Relaxed crystal structures

Ba4Zr3TiO12 (P4/mmm), relaxed in HSE06:
{"group": "P4/mmm", "cell": {"a": 4.151, "c": 16.509}, "sites": [["Ba", "2g", 0, 0, 0.1279], ["Ba", "2g", 0, 0, 0.3834], ["Zr", "1c", 0.5, 0.5, 0], ["Zr", "2h", 0.5, 0.5, 0.2547], ["Ti", "1d", 0.5, 0.5, 0.5], ["O", "2e", 0, 0.5, 0.5], ["O", "2f", 0, 0.5, 0], ["O", "2h", 0.5, 0.5, 0.1277], ["O", "2h", 0.5, 0.5, 0.3839], ["O", "4i", 0, 0.5, 0.2545]]}

Sr3ZrTi2O9 (C2/m), relaxed in HSE06:
{"group": "C2/m", "cell": {"a": 7.905, "b": 7.994, "c": 12.495, "beta": 108.39}, "sites": [["Sr", "4g", 0, 0.2485, 0], ["Sr", "8j", 0.1702, 0.2495, 0.3398], ["Zr", "4i", 0.3344, 0, 0.1665], ["Ti", "2c", 0, 0, 0.5], ["Ti", "2d", 0, 0.5, 0.5], ["Ti", "4i", 0.1654, 0, 0.8289], ["O", "4h", 0, 0.2496, 0.5], ["O", "4i", 0.0487, 0, 0.663], ["O", "4i", 0.0645, 0, 0.1441], ["O", "4i", 0.2595, 0, 0.5201], ["O", "4i", 0.2855, 0, 0.994], ["O", "4i", 0.3866, 0, 0.3405], ["O", "4i", 0.394, 0, 0.805], ["O", "8j", 0.1643, 0.2423, 0.8312]]}

Sr4ZrTi3O12 (Pmmm), relaxed in HSE06:
{"group": "Pmmm", "cell": {"a": 3.977, "b": 5.584, "c": 11.173}, "sites": [["Sr", "1a", 0, 0, 0], ["Sr", "1c", 0, 0, 0.5], ["Sr", "2r", 0, 0.5, 0.261], ["Zr", "1f", 0.5, 0.5, 0], ["Ti", "1h", 0.5, 0.5, 0.5], ["Ti", "2s", 0.5, 0, 0.2547], ["O", "1e", 0, 0.5, 0], ["O", "1g", 0, 0.5, 0.5], ["O", "2q", 0, 0, 0.2584], ["O", "4v", 0.5, 0.2392, 0.1315], ["O", "4v", 0.5, 0.2528, 0.3773]]}

BaPb4Zr2Ti3O15 (Pm), relaxed in HSE06:
{"group": "Pm", "cell": {"a": 4.327, "b": 4.004, "c": 19.808, "beta": 90.11}, "sites": [["Ba", "1a", -0.001, 0, 0.0002], ["Pb", "1a", 0.0718, 0, 0.5795], ["Pb", "1a", 0.0723, 0, 0.7874], ["Pb", "1a", 0.0748, 0, 0.387], ["Pb", "1a", 0.084, 0, 0.1951], ["Zr", "1b", 0.4955, 0.5, 0.8953], ["Zr", "1b", 0.5063, 0.5, 0.6857], ["Ti", "1b", 0.5181, 0.5, 0.4848], ["Ti", "1b", 0.5224, 0.5, 0.2921], ["Ti", "1b", 0.5214, 0.5, 0.0985], ["O", "1a", 0.4121, 0, 0.687], ["O", "1a", 0.4211, 0, 0.8943], ["O", "1a", 0.4276, 0, 0.4861], ["O", "1a", 0.4333, 0, 0.2935], ["O", "1a", 0.4468, 0, 0.1009], ["O", "1b", 0.4184, 0.5, 0.5807], ["O", "1b", 0.4188, 0.5, 0.3891], ["O", "1b", 0.4215, 0.5, 0.197], ["O", "1b", 0.4225, 0.5, 0.7904], ["O", "1b", 0.4586, 0.5, 0.0031], ["O", "1b", 0.9169, 0.5, 0.4863], ["O", "1b", 0.9202, 0.5, 0.2933], ["O", "1b", 0.9246, 0.5, 0.0983], ["O", "1b", 0.9533, 0.5, 0.9002], ["O", "1b", 0.9569, 0.5, 0.6882]]}

Pb2ZrTiO6 (P4mm), relaxed in HSE06:
{"group": "P4mm", "cell": {"a": 5.623, "c": 4.365}, "sites": [["Pb", "2c", 0.5, 0, 0], ["Zr", "1a", 0, 0, 0.4363], ["Ti", "1b", 0.5, 0.5, 0.4446], ["O", "1a", 0, 0, 0.8845], ["O", "1b", 0.5, 0.5, 0.8389], ["O", "4d", 0.2582, 0.2582, 0.3467]]}

Pb3ZrTi2O9 (Pmm2), relaxed in HSE06:
{"group": "Pmm2", "cell": {"a": 3.928, "b": 11.687, "c": 4.518}, "sites": [["Pb", "1a", 0, 0, 0], ["Pb", "2g", 0, 0.3261, 0.0015], ["Zr", "1d", 0.5, 0.5, 0.5604], ["Ti", "2h", 0.5, 0.1624, 0.5583], ["O", "1b", 0, 0.5, 0.6758], ["O", "1c", 0.5, 0, 0.6684], ["O", "1d", 0.5, 0.5, 0.1344], ["O", "2g", 0, 0.1627, 0.6594], ["O", "2h", 0.5, 0.1634, 0.1783], ["O", "2h", 0.5, 0.3236, 0.6639]]}
